Relaxed surfaces of ZnNNi3 (Pm-3m)

Miller indices refer to the conventional cell with roughly a = 3.7 Å. A slab's termination, or an adsorbate's site, needn't be the most stable one. Unless it was free, the lattice is the bulk crystal's, which may come from another functional.

A (100) slab (3 N, 9 Ni and 3 Zn atoms), relaxed in RPBE with the first 7 atoms held:
15
Lattice="3.7996 0 0 0 3.7996 0 0 0 23.4791" pbc="T T F"
Zn 0 0 5.693
Ni 1.9 1.9 5.793
N 1.9 1.9 7.626
Ni 1.9 0 7.656
Ni 0 1.9 7.656
Zn 0 0 9.54
Ni 1.9 1.9 9.54
Ni 1.9 0 11.442
Ni 0 1.9 11.442
N 1.9 1.9 11.44
Zn 0 0 13.341
Ni 1.9 1.9 13.346
Ni 1.9 0 15.13
Ni 0 1.9 15.13
N 1.9 1.9 15.29

A (100) slab with H added as an adsorbate (1 H, 12 N, 36 Ni and 12 Zn atoms), relaxed in RPBE with the first 32 atoms held:
61
Lattice="7.5993 0 0 0 7.5993 0 0 0 23.4791" pbc="T T F"
N 1.9 1.9 5.69
N 5.699 1.9 5.69
N 1.9 5.699 5.69
N 5.699 5.699 5.69
Ni 1.9 0 5.851
Ni 5.699 0 5.851
Ni 0 1.9 5.851
Ni 3.8 1.9 5.851
Ni 1.9 3.8 5.851
Ni 5.699 3.8 5.851
Ni 0 5.699 5.851
Ni 3.8 5.699 5.851
Zn 0 0 7.639
Zn 3.8 0 7.639
Ni 1.9 1.9 7.635
Ni 5.699 1.9 7.635
Zn 0 3.8 7.639
Zn 3.8 3.8 7.639
Ni 1.9 5.699 7.635
Ni 5.699 5.699 7.635
Ni 1.9 0 9.54
Ni 5.699 0 9.54
Ni 0 1.9 9.54
N 1.9 1.9 9.54
Ni 3.8 1.9 9.54
N 5.699 1.9 9.54
Ni 1.9 3.8 9.54
Ni 5.699 3.8 9.54
Ni 0 5.699 9.54
N 1.9 5.699 9.54
Ni 3.8 5.699 9.54
N 5.699 5.699 9.54
Zn 3.8 0.008 11.441
Zn 0 3.828 11.398
Zn 3.8 3.791 11.441
Ni 1.877 5.699 11.438
Ni 5.723 5.699 11.438
Zn 0 7.571 11.398
Ni 1.989 1.9 11.455
Ni 5.611 1.9 11.455
Ni 0 1.9 12.979
Ni 3.8 5.699 13.226
Ni 0 5.699 13.345
N 1.902 5.699 13.327
N 5.697 5.699 13.327
Ni 1.926 0.014 13.357
Ni 5.674 0.014 13.357
N 1.887 1.9 13.39
N 5.712 1.9 13.39
Ni 1.926 3.786 13.357
Ni 5.674 3.786 13.357
Ni 3.8 1.9 13.695
Ni 1.277 1.9 15.156
Ni 6.322 1.9 15.156
Ni 1.993 5.699 15.165
Ni 5.606 5.699 15.165
Zn 3.8 3.895 15.294
Zn 3.8 7.504 15.294
Zn 0 4.085 15.4
Zn 0 7.314 15.4
H 0 1.9 16.261

A (100) slab with H added as an adsorbate (1 H, 12 N, 36 Ni and 12 Zn atoms), relaxed in RPBE with the first 28 atoms held:
61
Lattice="7.5993 0 0 0 7.5993 0 0 0 23.4791" pbc="T T F"
Zn 0 0 5.693
Zn 3.8 0 5.693
Zn 0 3.8 5.693
Zn 3.8 3.8 5.693
Ni 1.9 1.9 5.793
Ni 5.699 1.9 5.793
Ni 1.9 5.699 5.793
Ni 5.699 5.699 5.793
N 1.9 1.9 7.626
N 5.699 1.9 7.626
N 1.9 5.699 7.626
N 5.699 5.699 7.626
Ni 1.9 0 7.656
Ni 5.699 0 7.656
Ni 0 1.9 7.656
Ni 3.8 1.9 7.656
Ni 1.9 3.8 7.656
Ni 5.699 3.8 7.656
Ni 0 5.699 7.656
Ni 3.8 5.699 7.656
Zn 0 0 9.54
Zn 3.8 0 9.54
Ni 1.9 1.9 9.54
Ni 5.699 1.9 9.54
Zn 0 3.8 9.54
Zn 3.8 3.8 9.54
Ni 1.9 5.699 9.54
Ni 5.699 5.699 9.54
N 1.9 1.9 11.445
Ni 3.801 1.9 11.444
N 5.699 1.9 11.443
Ni 7.598 1.9 11.444
Ni 1.9 3.801 11.444
Ni 5.699 3.801 11.44
N 1.9 5.699 11.443
Ni 3.801 5.699 11.44
N 5.699 5.699 11.443
Ni 7.598 5.699 11.44
Ni 1.9 7.598 11.444
Ni 5.699 7.598 11.44
Ni 1.9 1.9 13.294
Zn 0.013 0.013 13.353
Zn 3.786 0.013 13.353
Ni 5.699 1.9 13.35
Zn 0.013 3.786 13.353
Zn 3.786 3.786 13.353
Ni 1.9 5.699 13.35
Ni 5.699 5.699 13.352
Ni 1.9 0.018 15.142
Ni 5.699 0.004 15.143
Ni 0.018 1.9 15.142
Ni 3.782 1.9 15.142
Ni 1.9 3.782 15.142
Ni 5.699 3.795 15.143
Ni 0.004 5.699 15.143
Ni 3.795 5.699 15.143
N 5.699 1.9 15.278
N 1.9 5.699 15.278
N 5.699 5.699 15.285
N 1.9 1.9 15.776
H 1.9 1.9 16.806

A (100) slab with CH3 added as an adsorbate (1 C, 3 H, 12 N, 36 Ni and 12 Zn atoms), relaxed in RPBE with the first 32 atoms held:
64
Lattice="7.5993 0 0 0 7.5993 0 0 0 23.4791" pbc="T T F"
N 1.9 1.9 5.69
N 5.699 1.9 5.69
N 1.9 5.699 5.69
N 5.699 5.699 5.69
Ni 1.9 0 5.851
Ni 5.699 0 5.851
Ni 0 1.9 5.851
Ni 3.8 1.9 5.851
Ni 1.9 3.8 5.851
Ni 5.699 3.8 5.851
Ni 0 5.699 5.851
Ni 3.8 5.699 5.851
Zn 0 0 7.639
Zn 3.8 0 7.639
Ni 1.9 1.9 7.635
Ni 5.699 1.9 7.635
Zn 0 3.8 7.639
Zn 3.8 3.8 7.639
Ni 1.9 5.699 7.635
Ni 5.699 5.699 7.635
Ni 1.9 0 9.54
Ni 5.699 0 9.54
Ni 0 1.9 9.54
N 1.9 1.9 9.54
Ni 3.8 1.9 9.54
N 5.699 1.9 9.54
Ni 1.9 3.8 9.54
Ni 5.699 3.8 9.54
Ni 0 5.699 9.54
N 1.9 5.699 9.54
Ni 3.8 5.699 9.54
N 5.699 5.699 9.54
Zn 0.002 0.003 11.441
Zn 3.807 0.018 11.42
Ni 5.687 1.89 11.443
Zn 0.018 3.807 11.421
Zn 3.776 3.776 11.418
Ni 1.89 5.688 11.443
Ni 5.739 5.739 11.442
Ni 1.905 1.904 11.455
Ni 5.706 3.813 13.155
Ni 3.813 5.707 13.153
Ni 7.586 1.91 13.267
N 5.708 5.708 13.337
Ni 1.91 7.586 13.265
Ni 3.783 1.828 13.392
N 1.888 1.887 13.397
N 5.688 1.905 13.353
Ni 1.826 3.783 13.394
N 1.906 5.688 13.353
Ni 5.801 0.012 13.518
Ni 0.012 5.797 13.517
Ni 1.762 1.757 15.249
Ni 5.672 2.171 15.158
Ni 5.495 5.498 15.158
Ni 2.173 5.672 15.158
Zn 7.578 3.886 15.256
Zn 3.887 7.58 15.255
Zn 3.716 3.716 15.363
Zn 7.577 7.579 15.393
C 0.933 0.928 17.054
H 1.737 1.732 17.099
H 1.366 0.089 17.612
H 0.094 1.361 17.613

A (100) slab with CH3 added as an adsorbate (1 C, 3 H, 12 N, 36 Ni and 12 Zn atoms), relaxed in RPBE with the first 32 atoms held:
64
Lattice="7.5993 0 0 0 7.5993 0 0 0 23.4791" pbc="T T F"
N 1.9 1.9 5.69
N 5.699 1.9 5.69
N 1.9 5.699 5.69
N 5.699 5.699 5.69
Ni 1.9 0 5.851
Ni 5.699 0 5.851
Ni 0 1.9 5.851
Ni 3.8 1.9 5.851
Ni 1.9 3.8 5.851
Ni 5.699 3.8 5.851
Ni 0 5.699 5.851
Ni 3.8 5.699 5.851
Zn 0 0 7.639
Zn 3.8 0 7.639
Ni 1.9 1.9 7.635
Ni 5.699 1.9 7.635
Zn 0 3.8 7.639
Zn 3.8 3.8 7.639
Ni 1.9 5.699 7.635
Ni 5.699 5.699 7.635
Ni 1.9 0 9.54
Ni 5.699 0 9.54
Ni 0 1.9 9.54
N 1.9 1.9 9.54
Ni 3.8 1.9 9.54
N 5.699 1.9 9.54
Ni 1.9 3.8 9.54
Ni 5.699 3.8 9.54
Ni 0 5.699 9.54
N 1.9 5.699 9.54
Ni 3.8 5.699 9.54
N 5.699 5.699 9.54
Zn 3.8 0.018 11.442
Zn 0.001 3.821 11.405
Zn 3.799 3.782 11.437
Ni 1.878 5.704 11.432
Ni 5.721 5.697 11.432
Zn 7.598 7.589 11.399
Ni 1.978 1.903 11.463
Ni 5.621 1.904 11.463
Ni 0 1.904 13.02
Ni 3.799 5.693 13.2
Ni 1.92 3.779 13.346
Ni 5.68 3.78 13.342
N 1.906 5.693 13.316
N 5.693 5.695 13.316
Ni 0 5.764 13.325
Ni 1.93 0.009 13.359
Ni 5.668 0.009 13.361
N 1.883 1.895 13.425
N 5.716 1.896 13.424
Ni 3.799 1.854 13.705
Ni 1.324 1.898 15.209
Ni 6.276 1.901 15.208
Ni 2.016 5.677 15.152
Ni 5.584 5.676 15.152
Zn 3.801 3.871 15.295
Zn 0 4.092 15.257
Zn 7.598 7.331 15.309
Zn 3.8 7.481 15.307
C 0.002 1.492 16.902
H 0.886 2.072 17.253
H 6.722 2.078 17.256
H 0 0.559 17.489

A (100) slab with CH3 added as an adsorbate (1 C, 3 H, 12 N, 36 Ni and 12 Zn atoms), relaxed in RPBE with the first 32 atoms held:
64
Lattice="7.5993 0 0 0 7.5993 0 0 0 23.4791" pbc="T T F"
N 1.9 1.9 5.69
N 5.699 1.9 5.69
N 1.9 5.699 5.69
N 5.699 5.699 5.69
Ni 1.9 0 5.851
Ni 5.699 0 5.851
Ni 0 1.9 5.851
Ni 3.8 1.9 5.851
Ni 1.9 3.8 5.851
Ni 5.699 3.8 5.851
Ni 0 5.699 5.851
Ni 3.8 5.699 5.851
Zn 0 0 7.639
Zn 3.8 0 7.639
Ni 1.9 1.9 7.635
Ni 5.699 1.9 7.635
Zn 0 3.8 7.639
Zn 3.8 3.8 7.639
Ni 1.9 5.699 7.635
Ni 5.699 5.699 7.635
Ni 1.9 0 9.54
Ni 5.699 0 9.54
Ni 0 1.9 9.54
N 1.9 1.9 9.54
Ni 3.8 1.9 9.54
N 5.699 1.9 9.54
Ni 1.9 3.8 9.54
Ni 5.699 3.8 9.54
Ni 0 5.699 9.54
N 1.9 5.699 9.54
Ni 3.8 5.699 9.54
N 5.699 5.699 9.54
Zn 0.004 0.003 11.433
Zn 3.795 0.006 11.433
Ni 5.703 1.9 11.444
Zn 0.004 3.797 11.433
Zn 3.795 3.794 11.433
Ni 1.9 5.7 11.444
Ni 5.697 5.7 11.443
Ni 1.899 1.9 11.453
Ni 1.899 0.001 13.324
Ni 5.698 0 13.329
Ni 0.001 1.9 13.317
Ni 3.798 1.9 13.33
N 5.698 1.9 13.346
Ni 1.9 3.798 13.324
Ni 5.697 3.8 13.328
Ni 0 5.699 13.335
N 1.899 5.699 13.346
Ni 3.799 5.7 13.323
N 5.699 5.699 13.336
N 1.898 1.9 13.386
Zn 7.595 0.001 15.242
Ni 5.706 1.9 15.168
Zn 3.797 3.802 15.249
Zn 7.595 3.799 15.242
Ni 1.903 5.7 15.168
Ni 5.693 5.699 15.18
Zn 3.797 7.597 15.249
Ni 1.899 1.9 15.308
C 1.899 1.9 17.31
H 1.384 1.015 17.715
H 2.924 1.895 17.711
H 1.392 2.789 17.715

A (100) slab (12 N, 36 Ni and 12 Zn atoms), relaxed in RPBE with the first 32 atoms held:
60
Lattice="7.5993 0 0 0 7.5993 0 0 0 23.4791" pbc="T T F"
N 1.9 1.9 5.69
N 5.699 1.9 5.69
N 1.9 5.699 5.69
N 5.699 5.699 5.69
Ni 1.9 0 5.851
Ni 5.699 0 5.851
Ni 0 1.9 5.851
Ni 3.8 1.9 5.851
Ni 1.9 3.8 5.851
Ni 5.699 3.8 5.851
Ni 0 5.699 5.851
Ni 3.8 5.699 5.851
Zn 0 0 7.639
Zn 3.8 0 7.639
Ni 1.9 1.9 7.635
Ni 5.699 1.9 7.635
Zn 0 3.8 7.639
Zn 3.8 3.8 7.639
Ni 1.9 5.699 7.635
Ni 5.699 5.699 7.635
Ni 1.9 0 9.54
Ni 5.699 0 9.54
Ni 0 1.9 9.54
N 1.9 1.9 9.54
Ni 3.8 1.9 9.54
N 5.699 1.9 9.54
Ni 1.9 3.8 9.54
Ni 5.699 3.8 9.54
Ni 0 5.699 9.54
N 1.9 5.699 9.54
Ni 3.8 5.699 9.54
N 5.699 5.699 9.54
Zn 0 -0.001 11.433
Zn 3.799 0.001 11.433
Ni 1.899 1.9 11.446
Ni 5.701 1.9 11.445
Zn 0 3.8 11.433
Zn 3.799 3.799 11.433
Ni 1.901 5.7 11.445
Ni 5.697 5.7 11.446
Ni 1.899 0.001 13.325
Ni 5.699 0 13.323
Ni 0 1.9 13.322
Ni 3.798 1.9 13.329
Ni 1.9 3.799 13.325
Ni 5.698 3.799 13.323
Ni 0 5.699 13.325
Ni 3.799 5.7 13.321
N 1.899 1.9 13.356
N 5.698 1.9 13.353
N 1.899 5.699 13.353
N 5.699 5.699 13.353
Ni 1.896 1.9 15.19
Ni 5.702 1.9 15.185
Ni 1.901 5.7 15.185
Ni 5.696 5.699 15.185
Zn 3.799 0 15.288
Zn 3.8 3.8 15.288
Zn 7.598 3.801 15.287
Zn 7.597 7.598 15.287
